Relaxed structures from a DFT study of Cu on C's site in SiC (P63mc); 4H polytype, quasi-cubic (k) C site, neutral

They can include metastable forms, forms that only their symmetry keeps from distorting, and reference structures, such as a clean host or a free molecule. Many lattices were held, and may come from another functional.

A supercell with the defect (35 C, 1 Cu and 36 Si atoms, net moment 3 μB), relaxed in r2SCAN:
72
Lattice="9.228 0 0 4.614 7.9917 0 0 0 10.0714" pbc="T T T"
Si 4.614 2.664 0.009
Si 9.228 5.328 0
Cu 0 0 1.854
C 3.115 0.006 1.882
C 6.112 0.006 1.882
C 1.562 2.695 1.882
C 4.614 2.664 1.895
C 7.665 2.695 1.882
C 3.061 5.291 1.882
C 6.166 5.291 1.882
C 9.228 5.328 1.887
Si 3.075 1.776 2.523
Si 6.152 1.776 2.523
Si 4.614 4.44 2.523
Si 7.688 4.439 2.514
Si 10.767 4.439 2.514
Si 9.228 7.106 2.514
Si 9.228 1.969 2.594
Si 6.319 7.008 2.594
Si 12.137 7.008 2.594
C 3.073 1.774 4.417
C 6.155 1.775 4.417
C 4.614 4.444 4.417
C 7.691 4.441 4.405
C 10.764 4.441 4.405
C 9.228 7.102 4.405
C 9.228 1.815 4.459
C 6.186 7.084 4.459
C 12.27 7.084 4.459
Si 0 0 4.995
Si 3.093 -0.001 5.05
Si 4.614 2.664 5.037
Si 7.682 2.679 5.05
Si 9.228 5.328 5.034
Si 12.294 5.314 5.05
Si 6.135 0 5.05
Si 10.774 2.679 5.05
Si 6.161 5.314 5.05
C 0 0 6.899
C 6.138 -0.001 6.922
C 4.614 2.664 6.925
C 7.684 2.677 6.922
C 10.772 2.677 6.922
C 6.159 5.316 6.922
C 9.228 5.328 6.923
C 12.296 5.317 6.922
C 7.704 7.991 6.922
Si 1.555 0.898 7.51
Si 7.673 0.898 7.51
Si 4.614 6.196 7.51
Si 4.614 0.893 7.565
Si 3.08 3.55 7.565
Si 6.148 3.55 7.565
Si 9.228 3.553 7.553
Si 7.69 6.216 7.553
Si 10.765 6.216 7.553
C 1.57 0.907 9.386
C 7.658 0.907 9.386
C 9.228 3.552 9.447
C 4.614 6.179 9.386
C 7.689 6.216 9.447
C 10.766 6.216 9.447
C 4.614 0.89 9.452
C 3.077 3.551 9.452
C 6.15 3.551 9.452
Si 0 0 9.815
Si 3.075 0 10.067
Si 6.153 0 10.066
Si 1.537 2.663 10.066
Si 7.69 2.663 10.067
Si 3.076 5.329 10.067
Si 6.151 5.329 10.066

A supercell with the defect (127 C, 1 Cu and 128 Si atoms, net moment 3 μB), relaxed in r2SCAN:
256
Lattice="12.304 0 0 6.152 10.6556 0 0 0 20.1428" pbc="T T T"
Si 4.613 2.663 -0.001
Si 7.691 2.663 -0.001
Si 6.152 5.328 -0.001
Si 9.227 5.327 -0.001
Si 12.303 5.327 0
Si 10.765 7.991 0.001
Si 13.841 7.991 0.001
Cu -0.001 -0.001 1.871
C 3.135 0.004 1.885
C 6.151 0.003 1.884
C 9.168 0.005 1.886
C 1.57 2.712 1.885
C 4.615 2.665 1.889
C 7.69 2.665 1.889
C 10.736 2.711 1.887
C 3.078 5.326 1.884
C 6.153 5.328 1.889
C 9.227 5.327 1.886
C 12.303 5.331 1.891
C 4.588 7.938 1.886
C 7.716 7.942 1.887
C 10.768 7.989 1.891
C 13.838 7.989 1.891
Si 3.079 1.778 2.527
Si 6.153 1.779 2.519
Si 9.228 1.779 2.527
Si 4.617 4.44 2.519
Si 7.691 4.441 2.518
Si 10.752 4.463 2.521
Si 13.856 4.465 2.522
Si 6.154 7.103 2.527
Si 9.241 7.08 2.521
Si 12.304 7.103 2.521
Si 15.366 7.08 2.523
Si 10.794 9.767 2.523
Si 13.814 9.767 2.523
Si 12.306 1.983 2.595
Si 7.871 9.665 2.595
Si 16.737 9.663 2.596
C 3.075 1.776 4.422
C 6.154 1.777 4.415
C 9.233 1.776 4.423
C 4.616 4.442 4.415
C 7.692 4.441 4.415
C 10.764 4.447 4.417
C 13.847 4.447 4.417
C 6.154 7.109 4.423
C 9.233 7.099 4.417
C 12.306 7.105 4.415
C 15.378 7.099 4.418
C 10.774 9.769 4.418
C 13.837 9.769 4.418
C 12.305 1.819 4.465
C 7.728 9.748 4.465
C 16.883 9.748 4.465
Si 0.001 0.001 5.008
Si 6.153 0.002 5.044
Si 4.616 2.665 5.04
Si 7.69 2.665 5.04
Si 3.078 5.327 5.044
Si 6.153 5.328 5.04
Si 9.227 5.328 5.044
Si 12.304 5.33 5.041
Si 10.768 7.991 5.041
Si 13.841 7.991 5.041
Si 3.094 0.002 5.062
Si 9.212 0.002 5.063
Si 1.548 2.678 5.062
Si 10.757 2.679 5.062
Si 4.607 7.977 5.063
Si 7.698 7.977 5.062
C 0 0 6.913
C 3.083 0.003 6.941
C 6.152 0.002 6.931
C 9.221 0.003 6.942
C 1.544 2.668 6.941
C 4.615 2.665 6.928
C 7.689 2.665 6.928
C 10.76 2.668 6.941
C 3.078 5.327 6.931
C 6.152 5.326 6.928
C 9.227 5.327 6.931
C 12.304 5.328 6.927
C 4.613 7.984 6.942
C 7.691 7.984 6.941
C 10.766 7.992 6.927
C 13.842 7.991 6.928
Si 1.536 0.886 7.557
Si 4.616 0.89 7.565
Si 7.686 0.89 7.565
Si 10.767 0.886 7.557
Si 3.08 3.552 7.565
Si 6.151 3.551 7.558
Si 9.223 3.552 7.565
Si 12.303 3.553 7.562
Si 4.614 6.211 7.565
Si 7.688 6.211 7.565
Si 10.765 6.215 7.558
Si 13.842 6.215 7.558
Si 6.151 8.88 7.557
Si 9.229 8.878 7.562
Si 12.303 8.88 7.558
Si 15.378 8.878 7.562
C 1.535 0.886 9.45
C 10.765 0.886 9.45
C 10.764 6.214 9.45
C 13.841 6.214 9.45
C 6.15 8.879 9.45
C 12.302 8.878 9.45
C 4.614 0.888 9.455
C 7.686 0.888 9.455
C 3.076 3.55 9.455
C 6.15 3.55 9.451
C 9.224 3.55 9.455
C 12.302 3.551 9.452
C 4.613 6.211 9.455
C 7.687 6.212 9.455
C 9.227 8.877 9.452
C 15.377 8.877 9.452
Si -0.001 -0.001 10.072
Si 3.075 0 10.072
Si 6.151 0 10.075
Si 9.227 0 10.072
Si 1.538 2.663 10.072
Si 4.615 2.664 10.076
Si 7.688 2.664 10.076
Si 10.764 2.663 10.072
Si 3.076 5.326 10.075
Si 6.151 5.325 10.076
Si 9.227 5.327 10.075
Si 12.303 5.328 10.072
Si 4.613 7.99 10.072
Si 7.689 7.99 10.072
Si 10.766 7.99 10.072
Si 13.84 7.99 10.072
C 0 0 11.957
C 3.077 0 11.958
C 6.152 0 11.959
C 9.227 0 11.958
C 1.538 2.664 11.958
C 4.615 2.664 11.961
C 7.689 2.664 11.961
C 10.765 2.664 11.958
C 3.076 5.328 11.959
C 6.152 5.326 11.961
C 9.228 5.328 11.959
C 12.304 5.329 11.957
C 4.614 7.991 11.958
C 7.69 7.991 11.958
C 10.767 7.991 11.957
C 13.841 7.991 11.957
Si 3.078 1.777 12.587
Si 6.153 1.776 12.591
Si 9.228 1.777 12.587
Si 12.305 1.777 12.585
Si 4.615 4.441 12.591
Si 7.691 4.441 12.591
Si 10.767 4.442 12.586
Si 13.842 4.442 12.586
Si 6.153 7.104 12.587
Si 9.23 7.104 12.586
Si 12.305 7.104 12.589
Si 15.379 7.104 12.586
Si 7.691 9.768 12.585
Si 10.768 9.767 12.586
Si 13.842 9.767 12.586
Si 16.919 9.768 12.585
C 3.079 1.778 14.478
C 6.154 1.777 14.483
C 9.23 1.778 14.478
C 12.306 1.779 14.475
C 4.616 4.442 14.483
C 7.693 4.442 14.483
C 10.769 4.445 14.477
C 13.844 4.445 14.476
C 6.154 7.105 14.478
C 9.233 7.104 14.477
C 12.306 7.106 14.481
C 15.379 7.104 14.477
C 7.693 9.769 14.475
C 10.771 9.767 14.476
C 13.842 9.767 14.477
C 16.919 9.769 14.475
Si 0.001 0.001 15.092
Si 6.153 0 15.103
Si 4.615 2.665 15.104
Si 7.691 2.665 15.105
Si 10.767 2.67 15.094
Si 13.843 2.67 15.093
Si 3.076 5.329 15.103
Si 6.153 5.329 15.105
Si 9.23 5.329 15.103
Si 12.305 5.33 15.104
Si 7.696 7.99 15.094
Si 10.768 7.992 15.104
Si 13.842 7.992 15.104
Si 16.915 7.99 15.094
Si 9.234 10.654 15.093
Si 15.377 10.654 15.094
C 0.001 0 16.981
C 6.153 -0.001 16.99
C 4.615 2.665 16.991
C 7.69 2.665 16.991
C 10.766 2.674 16.975
C 13.843 2.674 16.975
C 3.076 5.329 16.991
C 6.153 5.328 16.991
C 9.23 5.329 16.991
C 12.305 5.329 16.992
C 7.699 7.986 16.975
C 10.768 7.992 16.992
C 13.842 7.992 16.992
C 16.91 7.987 16.975
C 9.238 10.651 16.975
C 15.372 10.652 16.975
Si 1.558 0.899 17.58
Si 4.616 0.888 17.62
Si 7.688 0.888 17.62
Si 10.746 0.899 17.581
Si 3.077 3.553 17.62
Si 6.152 3.552 17.624
Si 9.227 3.553 17.621
Si 12.304 3.552 17.617
Si 4.613 6.214 17.621
Si 7.691 6.214 17.621
Si 10.766 6.215 17.624
Si 13.842 6.215 17.624
Si 6.152 8.856 17.581
Si 9.228 8.879 17.617
Si 12.304 8.879 17.624
Si 15.379 8.879 17.617
C 1.57 0.906 19.459
C 4.614 0.886 19.514
C 7.686 0.886 19.514
C 10.731 0.907 19.46
C 12.302 3.55 19.515
C 3.075 3.552 19.514
C 6.151 3.551 19.519
C 9.226 3.552 19.515
C 4.611 6.213 19.514
C 7.69 6.213 19.515
C 10.764 6.214 19.519
C 13.84 6.214 19.519
C 6.151 8.839 19.46
C 9.226 8.878 19.515
C 12.302 8.878 19.519
C 15.379 8.878 19.515
Si -0.001 -0.001 19.896
Si 6.151 0.001 20.139
Si 10.765 2.666 20.139
Si 13.842 2.666 20.137
Si 3.076 5.326 20.14
Si 7.692 7.989 20.139
Si 16.915 7.989 20.138
Si 9.23 10.654 20.136
Si 15.376 10.654 20.137

A supercell with the defect (35 C, 1 Cu and 36 Si atoms, net moment 3 μB), relaxed in HSE06 with r2SCAN's correction to the forces for the k-mesh:
72
Lattice="9.2062 0 0 4.6031 7.9728 0 0 0 10.0483" pbc="T T T"
Si 4.6 2.655 0.013
Si 9.203 5.313 0.002
Cu 0.001 0 1.843
C 3.107 0.005 1.881
C 6.1 0.006 1.88
C 1.559 2.687 1.88
C 4.603 2.657 1.895
C 7.648 2.687 1.881
C 3.055 5.279 1.881
C 6.152 5.278 1.88
C 9.207 5.315 1.885
Si 3.071 1.773 2.521
Si 6.141 1.773 2.521
Si 4.606 4.432 2.521
Si 7.673 4.43 2.511
Si 10.745 4.43 2.511
Si 9.209 7.09 2.511
Si 9.209 1.973 2.596
Si 6.312 6.989 2.595
Si 12.107 6.99 2.595
C 3.072 1.776 4.41
C 6.147 1.776 4.41
C 4.61 4.439 4.41
C 7.68 4.436 4.396
C 10.746 4.436 4.396
C 9.213 7.091 4.396
C 9.213 1.817 4.454
C 6.178 7.073 4.454
C 12.248 7.073 4.454
Si 0.003 0.003 4.986
Si 3.09 0.002 5.041
Si 6.123 0.003 5.041
Si 1.546 2.677 5.041
Si 4.606 2.661 5.028
Si 7.667 2.677 5.041
Si 3.062 5.304 5.041
Si 6.15 5.303 5.041
Si 9.21 5.319 5.024
C 0.001 0 6.887
C 1.542 2.671 6.909
C 4.604 2.657 6.913
C 7.667 2.671 6.909
C 3.061 5.303 6.908
C 6.147 5.302 6.909
C 9.207 5.315 6.909
C 7.688 7.971 6.908
C 10.727 7.972 6.909
Si 1.551 0.894 7.493
Si 7.652 0.894 7.493
Si 9.205 3.542 7.539
Si 4.601 6.177 7.493
Si 7.671 6.198 7.539
Si 10.738 6.198 7.539
Si 4.601 0.888 7.552
Si 3.071 3.539 7.552
Si 6.132 3.538 7.551
C 1.562 0.9 9.364
C 4.597 0.882 9.435
C 7.633 0.9 9.364
C 3.064 3.537 9.435
C 6.13 3.537 9.434
C 9.2 3.538 9.428
C 4.598 6.157 9.364
C 7.665 6.196 9.428
C 10.735 6.196 9.428
Si 13.807 7.97 9.775
Si 7.67 2.654 10.046
Si 10.737 2.654 10.046
Si 6.134 5.314 10.046
Si 12.273 5.315 10.046
Si 7.667 7.97 10.046
Si 10.739 7.97 10.046

A supercell with the defect (35 C, 1 Cu and 36 Si atoms, net moment 3 μB), relaxed in PBEsol with r2SCAN's correction to the forces for the k-mesh:
72
Lattice="9.2371 0 0 4.6185 7.9995 0 0 0 10.0796" pbc="T T T"
Si 4.615 2.663 0.013
Si 9.234 5.331 0.001
Cu 0.001 0 1.861
C 3.117 0.006 1.885
C 6.12 0.007 1.884
C 1.565 2.696 1.884
C 4.618 2.665 1.9
C 7.672 2.696 1.884
C 3.068 5.295 1.884
C 6.171 5.294 1.884
C 9.238 5.332 1.889
Si 3.081 1.779 2.528
Si 6.161 1.779 2.528
Si 4.622 4.446 2.528
Si 7.701 4.446 2.519
Si 10.78 4.446 2.519
Si 9.24 7.113 2.519
Si 9.238 1.983 2.603
Si 6.336 7.008 2.602
Si 12.145 7.011 2.604
C 3.083 1.782 4.423
C 6.168 1.782 4.423
C 4.626 4.454 4.423
C 7.706 4.452 4.409
C 10.782 4.452 4.409
C 9.244 7.115 4.409
C 9.244 1.824 4.468
C 6.198 7.098 4.467
C 12.29 7.098 4.467
Si 0.004 0.005 4.999
Si 4.622 2.67 5.043
Si 9.241 5.337 5.04
Si 3.101 0.003 5.057
Si 6.144 0.004 5.057
Si 1.552 2.687 5.057
Si 7.692 2.687 5.057
Si 3.073 5.321 5.057
Si 6.171 5.321 5.057
C 0.001 0 6.907
C 1.547 2.68 6.931
C 4.62 2.666 6.933
C 7.693 2.68 6.931
C 3.071 5.321 6.93
C 6.168 5.32 6.931
C 9.239 5.333 6.931
C 7.713 7.997 6.93
C 10.763 7.999 6.931
Si 1.555 0.896 7.517
Si 7.679 0.896 7.517
Si 4.617 6.2 7.517
Si 4.617 0.892 7.575
Si 3.082 3.55 7.575
Si 6.152 3.55 7.575
Si 9.236 3.554 7.562
Si 7.697 6.219 7.561
Si 10.775 6.219 7.562
C 1.566 0.903 9.396
C 7.659 0.902 9.397
C 4.613 6.177 9.395
C 4.612 0.885 9.464
C 3.074 3.549 9.464
C 6.15 3.548 9.464
C 9.231 3.549 9.457
C 7.691 6.216 9.457
C 10.771 6.217 9.457
Si 4.616 7.996 9.819
Si 7.695 2.663 10.077
Si 10.772 2.663 10.076
Si 6.154 5.331 10.076
Si 12.314 5.332 10.077
Si 7.692 7.997 10.077
Si 10.775 7.997 10.077
